Relaxed structures from a DFT study of the coincidence interface of Al(111) with Al2-terminated α-Al2O3(0001)

They can include metastable forms and reference structures, such as a clean host or a free molecule. Learned potentials proposed many of the starting structures, and made any amorphous part.

A slab (Al86O48), relaxed in r2SCAN with the first 20 atoms held:
134
Lattice="8.4746 4.8928 0 -8.4746 4.8928 0 0 0 30.7618" pbc="T T F"
O 1.295 0.748 23.432
O -2.943 3.194 23.432
O 2.936 3.194 23.432
O 5.532 3.194 23.432
O -0.003 3.392 23.432
O -1.302 5.64 23.432
O 1.295 5.64 23.432
O 7.173 5.64 23.432
O -4.241 5.838 23.432
O 4.234 5.838 23.432
O 2.936 8.087 23.432
O -0.003 8.285 23.432
Al 1.409 2.445 24.274
Al -2.828 4.891 24.274
Al 5.646 4.891 24.274
Al 1.409 7.337 24.274
Al 4.234 2.445 24.758
Al -0.003 4.891 24.758
Al 8.471 4.891 24.758
Al 4.234 7.337 24.758
Al -2.802 3.194 6.807
Al 0.035 3.182 6.786
Al 2.842 3.187 6.808
Al -7.035 5.64 6.801
Al -4.206 5.636 6.811
Al -1.385 5.642 6.796
Al 1.436 5.64 6.799
Al 4.266 5.632 6.803
Al 7.085 5.625 6.816
Al -2.796 8.079 6.78
Al 0.028 8.077 6.781
Al 2.846 8.075 6.785
Al -1.366 2.373 9.134
Al 1.438 2.385 9.132
Al -5.633 4.827 9.139
Al -2.804 4.82 9.134
Al 0.011 4.824 9.134
Al 5.692 4.801 9.116
Al -4.21 7.273 9.136
Al -1.392 7.258 9.138
Al 1.427 7.262 9.117
Al 4.264 7.259 9.103
Al 2.847 4.823 9.159
Al 0.039 9.695 9.161
Al 0.035 1.563 11.445
Al -4.235 4.002 11.415
Al -1.386 4.015 11.434
Al 1.425 4.013 11.446
Al 4.272 3.999 11.431
Al 5.682 6.445 11.375
Al -2.809 6.46 11.429
Al 0.034 6.452 11.433
Al 2.845 6.484 11.437
Al -1.376 8.897 11.429
Al -5.621 6.443 11.463
Al 1.455 8.879 11.479
Al -2.836 3.197 13.657
Al 2.806 3.239 13.718
Al -6.964 5.603 13.74
Al -1.447 5.669 13.723
Al 1.523 5.706 13.738
Al 4.272 5.662 13.663
Al 7.041 5.685 13.722
Al 0.04 8.038 13.73
Al -2.751 8.127 13.734
Al -0.017 3.16 13.751
Al -4.239 5.554 13.754
Al 4.245 2.476 15.792
Al -0.013 4.878 15.788
Al 0.016 9.762 15.788
Al -1.473 2.405 16.212
Al -5.595 4.888 16.235
Al 2.821 4.97 16.208
Al -1.414 7.326 16.157
O 0.013 1.484 17.01
O 2.94 1.718 17.018
O -4.243 4.04 17.039
O 4.235 3.959 16.995
O -1.309 4.133 17.002
O 1.287 4.136 17.012
O -0.018 6.378 17.022
O 2.851 6.546 17.047
O 5.618 6.534 17.048
O -2.943 6.602 17.02
O -1.28 9.018 17.021
O 1.314 9.023 16.994
Al 1.407 2.449 17.826
Al -2.845 4.884 17.824
Al 5.655 4.905 17.826
Al 1.422 7.323 17.828
Al 4.234 7.336 18.052
Al 4.236 2.451 18.401
Al -0.012 4.891 18.396
Al 0.001 9.778 18.397
O -2.827 3.414 19.128
O 4.367 5.625 19.13
O 2.686 8.078 19.131
O 1.418 0.952 19.152
O 0.114 3.183 19.152
O 2.697 3.197 19.156
O 5.652 3.396 19.155
O -1.538 5.643 19.157
O 6.964 5.619 19.186
O -4.119 5.665 19.185
O 1.382 5.832 19.187
O 0.113 8.08 19.156
Al -1.446 2.45 19.944
Al -5.643 4.862 19.946
Al 2.841 4.915 19.945
Al -1.415 7.337 19.974
Al 1.41 2.445 20.489
Al -2.834 4.882 20.465
Al 5.64 4.9 20.466
Al 1.42 7.337 20.467
O -2.707 1.703 21.29
O -0.122 1.7 21.298
O -1.417 3.937 21.289
O -6.946 4.144 21.291
O -4.365 4.143 21.291
O 1.529 4.143 21.299
O 4.115 4.145 21.29
O -5.655 6.384 21.298
O 2.825 6.38 21.291
O -2.705 6.589 21.297
O -0.123 6.596 21.297
O -1.42 8.828 21.297
Al -0.003 4.892 22.089
Al 8.469 4.891 22.089
Al -4.24 7.336 22.089
Al 4.234 7.337 22.079
Al -1.414 2.444 22.608
Al -5.654 4.893 22.609
Al 2.82 4.889 22.608
Al -1.416 7.337 22.616

A slab (Al86O48), relaxed in r2SCAN with the first 20 atoms held:
134
Lattice="8.4746 4.8928 0 -8.4746 4.8928 0 0 0 30.7618" pbc="T T F"
O 1.295 0.748 23.432
O -2.943 3.194 23.432
O 2.936 3.194 23.432
O 5.532 3.194 23.432
O -0.003 3.392 23.432
O -1.302 5.64 23.432
O 1.295 5.64 23.432
O 7.173 5.64 23.432
O -4.241 5.838 23.432
O 4.234 5.838 23.432
O 2.936 8.087 23.432
O -0.003 8.285 23.432
Al 1.409 2.445 24.274
Al -2.828 4.891 24.274
Al 5.646 4.891 24.274
Al 1.409 7.337 24.274
Al 4.234 2.445 24.758
Al -0.003 4.891 24.758
Al 8.471 4.891 24.758
Al 4.234 7.337 24.758
Al -1.486 0.893 6.812
Al 1.356 0.894 6.798
Al -0.063 3.34 6.828
Al 2.761 3.336 6.807
Al 5.582 3.347 6.795
Al -5.71 3.352 6.79
Al -2.895 3.358 6.802
Al -4.303 5.789 6.789
Al -1.486 5.789 6.821
Al 1.35 5.796 6.824
Al 4.179 5.787 6.792
Al -0.058 8.245 6.811
Al -0.052 0.077 9.149
Al -4.311 2.533 9.132
Al -1.469 2.517 9.149
Al 1.362 2.506 9.136
Al 4.176 2.528 9.14
Al -2.905 4.987 9.129
Al -0.071 4.972 9.137
Al 2.764 4.973 9.137
Al 5.58 4.976 9.145
Al 1.347 7.42 9.126
Al -5.711 4.968 9.172
Al -1.489 7.439 9.151
Al 2.767 1.711 11.449
Al -1.514 4.136 11.424
Al 1.362 4.145 11.407
Al 4.167 4.136 11.44
Al -2.895 6.59 11.442
Al -0.064 6.596 11.397
Al 2.764 6.614 11.434
Al -2.893 1.718 11.454
Al -0.076 1.715 11.489
Al -4.292 4.13 11.47
Al -7.153 4.159 11.453
Al 7.001 4.165 11.455
Al 1.39 0.931 13.75
Al 5.638 3.347 13.73
Al -5.759 3.354 13.739
Al -0.094 3.38 13.716
Al -4.276 5.691 13.722
Al -1.504 5.736 13.681
Al 1.344 5.786 13.684
Al 4.16 5.751 13.692
Al -0.094 8.129 13.739
Al -1.542 1.037 13.813
Al 2.717 3.372 13.776
Al 4.245 2.45 15.787
Al 4.147 7.314 15.778
Al -0.008 9.778 15.793
Al -5.661 4.909 16.148
Al 2.728 4.832 16.212
Al -1.354 7.299 16.203
Al -1.356 2.493 16.258
O 0.011 1.492 17.031
O -2.959 1.711 16.978
O -4.248 3.933 16.979
O 4.236 3.945 17.016
O -1.397 4.091 17.043
O -7.179 4.157 17.022
O 7.168 4.157 17.015
O -5.522 6.58 17.03
O -2.936 6.59 17
O 2.913 6.571 16.994
O 1.358 4.078 17.066
O -0.005 6.485 17.054
Al 1.424 2.455 17.849
Al -2.823 4.882 17.82
Al 5.64 4.898 17.813
Al 1.386 7.335 17.829
Al -0.011 4.891 18.064
Al -0.001 0.007 18.401
Al -4.233 7.333 18.394
Al 4.229 7.339 18.39
O 0.124 3.179 19.14
O -1.553 5.631 19.129
O 4.352 5.636 19.142
O 6.929 5.648 19.148
O 1.412 5.863 19.134
O 2.704 8.092 19.147
O 1.416 0.949 19.167
O 2.726 3.173 19.191
O -2.858 3.387 19.179
O 5.653 3.402 19.153
O -4.125 5.629 19.15
O 0.12 8.115 19.188
Al -1.401 2.468 19.95
Al 2.793 4.898 19.944
Al -1.407 7.311 19.944
Al -5.652 4.89 19.975
Al 1.402 2.453 20.476
Al -2.818 4.891 20.463
Al 5.647 4.891 20.482
Al 1.403 7.327 20.467
O -2.709 1.697 21.295
O -0.124 1.697 21.293
O -1.415 3.934 21.29
O -6.94 4.141 21.297
O -4.36 4.149 21.295
O 4.115 4.149 21.295
O 1.53 4.15 21.293
O -5.655 6.381 21.299
O 2.823 6.385 21.287
O -2.71 6.591 21.287
O -0.129 6.589 21.29
O -1.418 8.831 21.296
Al 4.233 2.446 22.089
Al -0.005 4.891 22.08
Al 4.235 7.339 22.089
Al -0.002 9.781 22.09
Al -1.417 2.442 22.611
Al -5.653 4.891 22.618
Al 2.823 4.891 22.609
Al -1.417 7.339 22.608

A slab (Al87O48), relaxed in r2SCAN with the first 20 atoms held:
135
Lattice="8.4746 4.8928 0 -8.4746 4.8928 0 0 0 30.7618" pbc="T T F"
O 1.295 0.748 23.432
O -2.943 3.194 23.432
O 2.936 3.194 23.432
O 5.532 3.194 23.432
O -0.003 3.392 23.432
O -1.302 5.64 23.432
O 1.295 5.64 23.432
O 7.173 5.64 23.432
O -4.241 5.838 23.432
O 4.234 5.838 23.432
O 2.936 8.087 23.432
O -0.003 8.285 23.432
Al 1.409 2.445 24.274
Al -2.828 4.891 24.274
Al 5.646 4.891 24.274
Al 1.409 7.337 24.274
Al 4.234 2.445 24.758
Al -0.003 4.891 24.758
Al 8.471 4.891 24.758
Al 4.234 7.337 24.758
Al -2.833 3.187 6.761
Al -0.006 3.179 6.766
Al 2.807 3.182 6.772
Al -7.073 5.629 6.776
Al -4.242 5.626 6.767
Al -1.423 5.629 6.765
Al 1.397 5.636 6.759
Al 4.231 5.629 6.768
Al 7.051 5.622 6.777
Al -2.838 8.075 6.766
Al -0.007 8.069 6.762
Al 2.804 8.069 6.752
Al -1.414 2.369 9.108
Al 1.406 2.381 9.103
Al -5.663 4.822 9.115
Al -2.834 4.816 9.101
Al -0.016 4.819 9.104
Al 2.814 4.818 9.129
Al 5.654 4.81 9.097
Al -4.247 7.267 9.108
Al -1.427 7.255 9.115
Al 1.395 7.256 9.096
Al 4.23 7.257 9.098
Al -0.004 9.703 9.131
Al -0.003 1.565 11.413
Al -4.249 3.995 11.42
Al -1.407 4.012 11.395
Al 1.4 3.996 11.407
Al 4.244 3.983 11.41
Al -5.651 6.435 11.443
Al -2.837 6.448 11.405
Al 5.632 6.447 11.409
Al 0.004 6.45 11.407
Al 2.822 6.47 11.435
Al -1.413 8.903 11.405
Al 1.427 8.872 11.454
Al -2.799 3.225 13.677
Al -0.004 3.164 13.72
Al 2.776 3.204 13.704
Al -7.019 5.608 13.705
Al 4.214 5.597 13.696
Al -1.464 5.672 13.696
Al 1.465 5.686 13.692
Al 7.013 5.683 13.698
Al 0.025 8.041 13.708
Al -2.76 8.11 13.699
Al -4.274 5.527 13.759
Al -0.001 4.883 15.748
Al 4.289 7.287 15.732
Al -4.206 7.355 15.752
Al -0.003 9.753 15.754
Al -1.378 2.439 16.112
Al 2.813 4.882 16.095
Al -1.41 7.323 16.1
Al -5.657 4.956 16.157
O 0.009 1.489 17.023
O 2.937 1.712 17.034
O -4.255 3.933 16.985
O 4.24 3.945 17.013
O -7.165 4.136 17.01
O -1.302 4.136 17.018
O 1.296 4.14 17.022
O -0.001 6.384 17.02
O -2.942 6.58 17.019
O 2.934 6.602 16.976
O 5.543 6.583 17.006
O -1.292 9.027 17.022
Al 1.407 2.453 17.827
Al -2.83 4.883 17.806
Al 5.652 4.886 17.812
Al 1.411 7.334 17.809
Al 4.234 2.445 18.372
Al -0.005 4.894 18.367
Al 8.471 4.892 18.372
Al 4.229 7.337 18.357
O -2.834 3.399 19.145
O 4.352 5.639 19.147
O 2.702 8.081 19.149
O 1.409 0.952 19.16
O 0.118 3.192 19.159
O 2.702 3.19 19.164
O 5.646 3.4 19.157
O -4.122 5.632 19.151
O -1.538 5.634 19.158
O 6.936 5.637 19.156
O 1.413 5.848 19.153
O 0.121 8.084 19.156
Al -1.418 2.446 19.968
Al -5.653 4.888 19.971
Al 2.823 4.893 19.969
Al -1.415 7.336 19.968
Al 1.41 2.445 20.484
Al -2.829 4.892 20.474
Al 5.647 4.891 20.477
Al 1.409 7.337 20.476
O -2.709 1.7 21.288
O -0.125 1.698 21.292
O -1.418 3.935 21.288
O -6.944 4.144 21.29
O -4.361 4.144 21.289
O 1.528 4.147 21.292
O 4.114 4.146 21.29
O -5.652 6.382 21.293
O 2.822 6.384 21.29
O -2.71 6.592 21.289
O -0.124 6.59 21.29
O -1.415 8.829 21.29
Al 4.234 2.445 22.1
Al -0.005 4.891 22.099
Al 8.471 4.89 22.1
Al 4.234 7.338 22.099
Al -1.416 2.444 22.626
Al -5.653 4.891 22.627
Al 2.821 4.892 22.626
Al -1.416 7.338 22.626

A slab (Al87O48), relaxed in r2SCAN with the first 20 atoms held:
135
Lattice="8.4746 4.8928 0 -8.4746 4.8928 0 0 0 30.7618" pbc="T T F"
O 1.295 0.748 23.432
O -2.943 3.194 23.432
O 2.936 3.194 23.432
O 5.532 3.194 23.432
O -0.003 3.392 23.432
O -1.302 5.64 23.432
O 1.295 5.64 23.432
O 7.173 5.64 23.432
O -4.241 5.838 23.432
O 4.234 5.838 23.432
O 2.936 8.087 23.432
O -0.003 8.285 23.432
Al 1.409 2.445 24.274
Al -2.828 4.891 24.274
Al 5.646 4.891 24.274
Al 1.409 7.337 24.274
Al 4.234 2.445 24.758
Al -0.003 4.891 24.758
Al 8.471 4.891 24.758
Al 4.234 7.337 24.758
Al -2.854 3.229 6.741
Al -0.025 3.23 6.732
Al 2.808 3.249 6.746
Al -7.07 5.701 6.723
Al -4.253 5.695 6.73
Al -1.436 5.666 6.727
Al 1.389 5.68 6.73
Al 4.238 5.674 6.721
Al 7.049 5.672 6.731
Al -2.83 8.13 6.732
Al 0.004 8.118 6.732
Al 2.808 8.138 6.724
Al -1.426 2.423 9.085
Al 1.395 2.412 9.071
Al -5.666 4.874 9.088
Al -2.834 4.875 9.068
Al -0.021 4.868 9.085
Al 2.81 4.881 9.11
Al 5.638 4.868 9.075
Al -4.252 7.312 9.083
Al -1.431 7.322 9.079
Al 1.403 7.313 9.085
Al 4.213 7.31 9.094
Al -0.02 9.762 9.075
Al -0.015 1.605 11.386
Al 2.807 1.623 11.389
Al -4.255 4.048 11.39
Al -1.435 4.061 11.382
Al 1.388 4.053 11.393
Al 4.224 4.059 11.397
Al -2.845 6.502 11.384
Al -0.008 6.501 11.388
Al 5.615 6.501 11.389
Al 1.396 8.943 11.39
Al -1.426 8.954 11.383
Al 1.462 5.721 13.64
Al 2.79 8.134 13.646
Al -0.02 3.198 13.697
Al -2.795 3.268 13.682
Al 2.777 3.282 13.691
Al -4.258 5.645 13.703
Al -7.029 5.712 13.701
Al -1.47 5.726 13.699
Al 4.204 5.669 13.661
Al 7.005 5.722 13.705
Al -0.008 8.093 13.689
Al -2.796 8.165 13.698
Al 0 4.895 15.74
Al -4.245 7.327 15.758
Al 4.238 7.328 15.75
Al -0.004 9.78 15.755
Al -1.411 2.448 16.117
Al -5.656 4.893 16.102
Al 2.828 4.887 16.108
Al -1.416 7.335 16.111
O -0.003 1.497 17.016
O 2.935 1.695 17.022
O -4.241 3.941 17.007
O 4.235 3.941 17.014
O -1.3 4.143 17.017
O 1.296 4.141 17.007
O 0 6.39 17.01
O -2.943 6.586 17.014
O 2.935 6.587 17.008
O 5.533 6.588 17.015
O -1.301 9.032 17.019
O 1.296 9.031 17.011
Al 1.409 2.446 17.812
Al -2.829 4.89 17.81
Al 5.646 4.89 17.813
Al 1.41 7.337 17.81
Al 4.232 2.444 18.371
Al -0.005 4.891 18.362
Al 8.471 4.891 18.37
Al 4.234 7.338 18.366
O 1.408 0.953 19.156
O 0.119 3.191 19.154
O 2.699 3.191 19.156
O -2.83 3.4 19.154
O 5.645 3.4 19.157
O -4.119 5.636 19.156
O -1.537 5.637 19.154
O 4.355 5.637 19.154
O 6.937 5.636 19.156
O 1.408 5.846 19.152
O 0.119 8.083 19.155
O 2.701 8.082 19.153
Al -1.416 2.445 19.967
Al -5.654 4.89 19.967
Al 2.821 4.892 19.967
Al -1.416 7.337 19.967
Al 1.409 2.445 20.477
Al -2.828 4.891 20.476
Al 5.646 4.891 20.477
Al 1.408 7.337 20.476
O -2.709 1.699 21.29
O -0.124 1.698 21.29
O -1.415 3.937 21.289
O -6.946 4.145 21.29
O -4.362 4.144 21.29
O 1.529 4.146 21.29
O 4.113 4.145 21.29
O -5.652 6.383 21.29
O 2.822 6.383 21.289
O -2.708 6.592 21.29
O -0.124 6.591 21.29
O -1.415 8.829 21.29
Al 4.234 2.445 22.098
Al -0.004 4.891 22.097
Al 8.471 4.891 22.098
Al 4.234 7.338 22.097
Al -1.416 2.445 22.624
Al -5.653 4.891 22.624
Al 2.821 4.891 22.624
Al -1.416 7.337 22.624

A slab (Al88O48), relaxed in r2SCAN with the first 20 atoms held:
136
Lattice="8.4746 4.8928 0 -8.4746 4.8928 0 0 0 30.7618" pbc="T T F"
O 1.291 0.747 23.432
O -2.946 3.193 23.432
O 2.932 3.193 23.432
O 5.529 3.193 23.432
O -0.007 3.391 23.432
O -1.305 5.64 23.432
O 1.291 5.64 23.432
O 7.17 5.64 23.432
O -4.244 5.838 23.432
O 4.23 5.838 23.432
O 2.932 8.086 23.432
O -0.007 8.284 23.432
Al 1.405 2.444 24.274
Al -2.832 4.89 24.274
Al 5.643 4.89 24.274
Al 1.405 7.337 24.274
Al 4.23 2.444 24.758
Al -0.007 4.89 24.758
Al 8.468 4.89 24.758
Al 4.23 7.337 24.758
Al 1.405 0.816 6.699
Al -2.833 3.263 6.699
Al -0.004 3.258 6.699
Al 2.815 3.257 6.699
Al 5.642 3.263 6.699
Al -4.241 5.705 6.699
Al -1.422 5.703 6.699
Al 1.405 5.709 6.699
Al 4.234 5.705 6.699
Al 7.053 5.703 6.699
Al 2.815 8.15 6.699
Al -0.004 8.151 6.699
Al 1.405 2.444 9.048
Al -2.832 4.89 9.048
Al 5.643 4.89 9.048
Al 1.405 7.337 9.048
Al -1.419 2.444 9.058
Al 4.23 2.444 9.054
Al -5.657 4.89 9.058
Al -0.007 4.89 9.054
Al 2.818 4.89 9.058
Al 8.468 4.89 9.054
Al -1.419 7.337 9.058
Al 4.23 7.337 9.054
Al 0 1.627 11.367
Al 2.816 1.634 11.367
Al -4.238 4.074 11.367
Al -1.422 4.081 11.367
Al 1.401 4.07 11.367
Al 4.237 4.074 11.367
Al 7.053 4.081 11.367
Al -2.836 6.516 11.367
Al 0 6.52 11.367
Al 2.816 6.527 11.367
Al 5.639 6.516 11.367
Al 1.401 8.962 11.367
Al -0.011 3.214 13.684
Al -2.791 3.278 13.684
Al 2.781 3.285 13.684
Al -7.028 5.724 13.684
Al -4.249 5.661 13.684
Al -1.456 5.732 13.684
Al 1.447 5.724 13.684
Al 4.226 5.661 13.684
Al 7.018 5.732 13.684
Al -0.011 8.107 13.684
Al -2.791 8.171 13.684
Al 2.781 8.178 13.684
Al 4.23 2.444 15.752
Al -0.007 4.89 15.752
Al 8.468 4.89 15.752
Al 4.23 7.337 15.752
Al -1.419 2.444 16.109
Al -5.657 4.89 16.109
Al 2.818 4.89 16.109
Al -1.419 7.337 16.109
O -0.007 1.496 17.015
O 2.932 1.695 17.015
O -4.244 3.943 17.015
O 4.231 3.943 17.015
O -1.305 4.141 17.015
O 1.291 4.14 17.015
O 7.169 4.141 17.015
O -0.007 6.389 17.015
O -2.946 6.587 17.015
O 2.932 6.587 17.015
O 5.528 6.587 17.015
O 1.291 9.033 17.015
Al 1.405 2.444 17.812
Al -2.832 4.89 17.812
Al 5.643 4.89 17.812
Al 1.405 7.337 17.812
Al 4.23 2.444 18.368
Al -0.007 4.89 18.368
Al 8.468 4.89 18.368
Al 4.23 7.337 18.368
O 1.405 0.953 19.156
O 0.115 3.19 19.156
O 2.697 3.189 19.156
O -2.833 3.399 19.156
O 5.642 3.399 19.156
O -4.123 5.636 19.156
O -1.54 5.635 19.156
O 4.352 5.636 19.156
O 6.934 5.635 19.156
O 1.405 5.846 19.156
O 0.115 8.083 19.156
O 2.697 8.081 19.156
Al -1.419 2.444 19.967
Al -5.657 4.89 19.967
Al 2.818 4.89 19.967
Al -1.419 7.337 19.967
Al 1.405 2.444 20.477
Al -2.832 4.89 20.477
Al 5.643 4.89 20.477
Al 1.405 7.337 20.477
O -2.712 1.698 21.291
O -0.128 1.697 21.291
O -1.419 3.936 21.291
O -6.949 4.145 21.291
O -4.365 4.144 21.291
O 1.526 4.145 21.291
O 4.11 4.144 21.291
O -5.656 6.382 21.291
O 2.819 6.382 21.291
O -2.712 6.591 21.291
O -0.128 6.59 21.291
O -1.419 8.828 21.291
Al 4.23 2.444 22.097
Al -0.007 4.89 22.097
Al 8.468 4.89 22.097
Al 4.23 7.337 22.097
Al -1.419 2.444 22.624
Al -5.657 4.89 22.624
Al 2.818 4.89 22.624
Al -1.419 7.337 22.624

A slab (Al88O48), relaxed in r2SCAN with the first 20 atoms held:
136
Lattice="8.4746 4.8928 0 -8.4746 4.8928 0 0 0 30.7618" pbc="T T F"
O -0.001 1.497 23.432
O -4.238 3.943 23.432
O 4.236 3.943 23.432
O -1.299 4.141 23.432
O 1.297 4.141 23.432
O -0.001 6.389 23.432
O -5.537 6.587 23.432
O -2.94 6.587 23.432
O 2.938 6.587 23.432
O 5.534 6.587 23.432
O -1.299 9.034 23.432
O 1.297 9.034 23.432
Al -1.414 2.444 24.274
Al -5.651 4.89 24.274
Al 2.824 4.89 24.274
Al -1.414 7.337 24.274
Al -0.001 4.89 24.758
Al -4.238 7.337 24.758
Al 4.236 7.337 24.758
Al -0.001 9.783 24.758
Al -2.825 1.631 6.69
Al -0.003 1.628 6.69
Al -7.062 4.077 6.69
Al -4.241 4.075 6.69
Al -1.412 4.073 6.69
Al 1.412 4.077 6.69
Al 4.234 4.075 6.69
Al -5.649 6.519 6.69
Al -2.825 6.524 6.69
Al -0.003 6.521 6.69
Al 2.825 6.519 6.69
Al -1.412 8.966 6.69
Al 1.41 0.814 9.043
Al -2.827 3.26 9.043
Al 0 3.26 9.043
Al 2.824 3.258 9.043
Al 5.648 3.26 9.043
Al -4.237 5.706 9.043
Al -1.414 5.705 9.043
Al 1.41 5.707 9.043
Al 4.237 5.706 9.043
Al 7.061 5.705 9.043
Al 0 8.153 9.043
Al 2.824 8.151 9.043
Al -1.414 2.444 11.315
Al -5.651 4.89 11.315
Al 2.824 4.89 11.315
Al -1.414 7.337 11.315
Al 1.411 2.444 11.369
Al -2.826 4.89 11.369
Al -0.001 4.89 11.382
Al 5.649 4.89 11.369
Al -4.238 7.337 11.382
Al 1.411 7.337 11.369
Al 4.236 7.337 11.382
Al -0.001 9.783 11.382
Al 2.785 1.614 13.679
Al 0.006 1.669 13.679
Al 1.443 4.048 13.679
Al -4.231 4.115 13.679
Al -1.452 4.061 13.679
Al 4.243 4.115 13.679
Al 7.022 4.061 13.679
Al -2.794 6.495 13.679
Al 2.785 6.507 13.679
Al 5.68 6.495 13.679
Al 0.006 6.562 13.679
Al 1.443 8.941 13.679
Al -0.001 4.89 15.749
Al -4.238 7.337 15.749
Al 4.236 7.337 15.749
Al -0.001 9.783 15.749
Al 1.411 2.444 16.107
Al -2.826 4.89 16.107
Al 5.649 4.89 16.107
Al 1.411 7.337 16.107
O -2.94 3.193 17.013
O 2.938 3.193 17.013
O -0.001 3.391 17.013
O -7.178 5.64 17.013
O -1.299 5.64 17.013
O 1.297 5.64 17.013
O 7.175 5.64 17.013
O -4.238 5.838 17.013
O 4.236 5.838 17.013
O -2.94 8.086 17.013
O 2.938 8.086 17.013
O -0.001 8.284 17.013
Al -1.414 2.444 17.81
Al -5.651 4.89 17.81
Al 2.824 4.89 17.81
Al -1.414 7.337 17.81
Al -0.001 4.89 18.366
Al -4.238 7.337 18.366
Al 4.236 7.337 18.366
Al -0.001 9.783 18.366
O -2.705 1.699 19.155
O -0.123 1.698 19.155
O -1.413 3.935 19.155
O -6.942 4.146 19.155
O -4.36 4.144 19.155
O 1.532 4.146 19.155
O 4.115 4.144 19.155
O -5.65 6.381 19.155
O 2.825 6.381 19.155
O -2.705 6.592 19.155
O -0.123 6.591 19.155
O -1.413 8.828 19.155
Al 1.411 2.444 19.966
Al -2.826 4.89 19.966
Al 5.649 4.89 19.966
Al 1.411 7.337 19.966
Al -1.414 2.444 20.476
Al -5.651 4.89 20.476
Al 2.824 4.89 20.476
Al -1.414 7.337 20.476
O 1.411 0.952 21.291
O 0.12 3.19 21.291
O 2.704 3.19 21.291
O -2.826 3.398 21.291
O 5.648 3.398 21.291
O -4.118 5.637 21.291
O -1.534 5.636 21.291
O 4.357 5.637 21.291
O 6.941 5.636 21.291
O 1.411 5.845 21.291
O 0.12 8.083 21.291
O 2.704 8.082 21.291
Al -0.001 4.89 22.097
Al -4.238 7.337 22.097
Al 4.236 7.337 22.097
Al -0.001 9.783 22.097
Al 1.411 2.444 22.623
Al -2.826 4.89 22.623
Al 5.649 4.89 22.623
Al 1.411 7.337 22.623

A slab (Al89O48), relaxed in r2SCAN with the first 20 atoms held:
137
Lattice="8.4746 4.8928 0 -8.4746 4.8928 0 0 0 30.7618" pbc="T T F"
O 1.291 0.747 23.432
O -2.946 3.193 23.432
O 2.932 3.193 23.432
O 5.529 3.193 23.432
O -0.007 3.391 23.432
O -1.305 5.64 23.432
O 1.291 5.64 23.432
O 7.17 5.64 23.432
O -4.244 5.838 23.432
O 4.231 5.838 23.432
O 2.932 8.086 23.432
O -0.007 8.284 23.432
Al 1.406 2.444 24.274
Al -2.832 4.89 24.274
Al 5.643 4.89 24.274
Al 1.406 7.337 24.274
Al 4.231 2.444 24.758
Al -0.007 4.89 24.758
Al 8.468 4.89 24.758
Al 4.231 7.337 24.758
Al 1.41 0.814 6.496
Al -2.831 3.247 6.486
Al -0.002 3.261 6.495
Al 2.829 3.266 6.486
Al -4.245 5.701 6.496
Al -1.42 5.701 6.495
Al 1.402 5.709 6.495
Al 4.228 5.707 6.503
Al 7.058 5.707 6.503
Al -2.832 8.15 6.503
Al -0.018 8.158 6.486
Al 2.815 8.155 6.496
Al -1.412 2.454 8.844
Al 1.423 2.453 8.849
Al -2.833 4.871 8.849
Al 2.806 4.892 8.844
Al 5.643 4.89 8.842
Al -1.414 7.325 8.844
Al 1.389 7.348 8.849
Al -4.248 2.454 8.85
Al -5.657 4.89 8.883
Al -0.007 4.89 8.881
Al -4.251 7.328 8.85
Al 0.004 9.782 8.85
Al -2.824 1.643 11.117
Al 0.052 1.662 11.11
Al 4.214 4.074 11.117
Al -2.832 6.454 11.11
Al 2.76 6.555 11.11
Al -1.411 8.954 11.117
Al -7.081 4.087 11.242
Al -4.249 4.059 11.242
Al -1.41 4.066 11.236
Al 1.409 4.087 11.236
Al -5.64 6.525 11.242
Al -0.019 6.518 11.236
Al -1.27 0.872 13.292
Al 4.105 5.805 13.292
Al -2.855 7.994 13.292
Al -2.767 3.236 13.615
Al 0.001 3.231 13.615
Al -5.709 3.295 13.618
Al 2.806 3.327 13.615
Al -4.249 5.643 13.618
Al -7.012 5.733 13.618
Al -1.448 5.713 13.615
Al 1.426 5.727 13.615
Al -0.059 8.108 13.615
Al 5.643 4.89 15.043
Al -0.015 0.01 15.693
Al -0.007 4.89 15.722
Al -4.229 7.337 15.693
Al 4.224 7.324 15.693
Al -1.44 2.453 16.087
Al -5.657 4.89 16.088
Al 2.821 4.868 16.087
Al -1.401 7.35 16.087
O -0.016 1.495 16.979
O 2.932 1.697 16.986
O -4.241 3.942 16.986
O -1.308 4.149 16.993
O 1.286 4.134 16.993
O 0.002 6.388 16.993
O -2.943 6.596 16.979
O 2.939 6.58 16.979
O 1.289 9.032 16.986
O -2.935 1.695 17.084
O 4.225 3.953 17.084
O -1.31 9.024 17.084
Al 1.4 2.438 17.788
Al -2.834 4.898 17.788
Al 1.414 7.335 17.788
Al 5.643 4.89 17.937
Al -4.238 2.448 18.349
Al 4.224 2.447 18.349
Al -0.007 4.89 18.347
Al -0.006 9.776 18.349
O 1.403 0.95 19.136
O 0.11 3.188 19.139
O -4.124 5.64 19.136
O -1.539 5.641 19.139
O 1.409 5.842 19.139
O 2.701 8.081 19.136
O 2.689 3.184 19.154
O -2.833 3.409 19.154
O 5.635 3.394 19.187
O 4.351 5.645 19.187
O 6.942 5.631 19.187
O 0.123 8.078 19.154
Al -1.418 2.45 19.965
Al -5.657 4.89 19.952
Al 2.812 4.888 19.965
Al -1.414 7.333 19.965
Al 1.405 2.444 20.463
Al -2.831 4.89 20.463
Al 5.643 4.89 20.531
Al 1.405 7.336 20.463
O -2.711 1.703 21.304
O -0.123 1.701 21.29
O -1.417 3.938 21.286
O -6.947 4.145 21.283
O -4.366 4.145 21.283
O 1.524 4.145 21.286
O 4.105 4.142 21.304
O -5.657 6.38 21.283
O 2.814 6.384 21.29
O -2.711 6.586 21.29
O -0.127 6.588 21.286
O -1.415 8.826 21.304
Al 0 0 22.097
Al -0.007 4.89 22.093
Al -4.245 7.33 22.097
Al 4.226 7.341 22.097
Al -1.419 2.445 22.624
Al -5.657 4.89 22.616
Al 2.817 4.89 22.624
Al -1.418 7.336 22.624
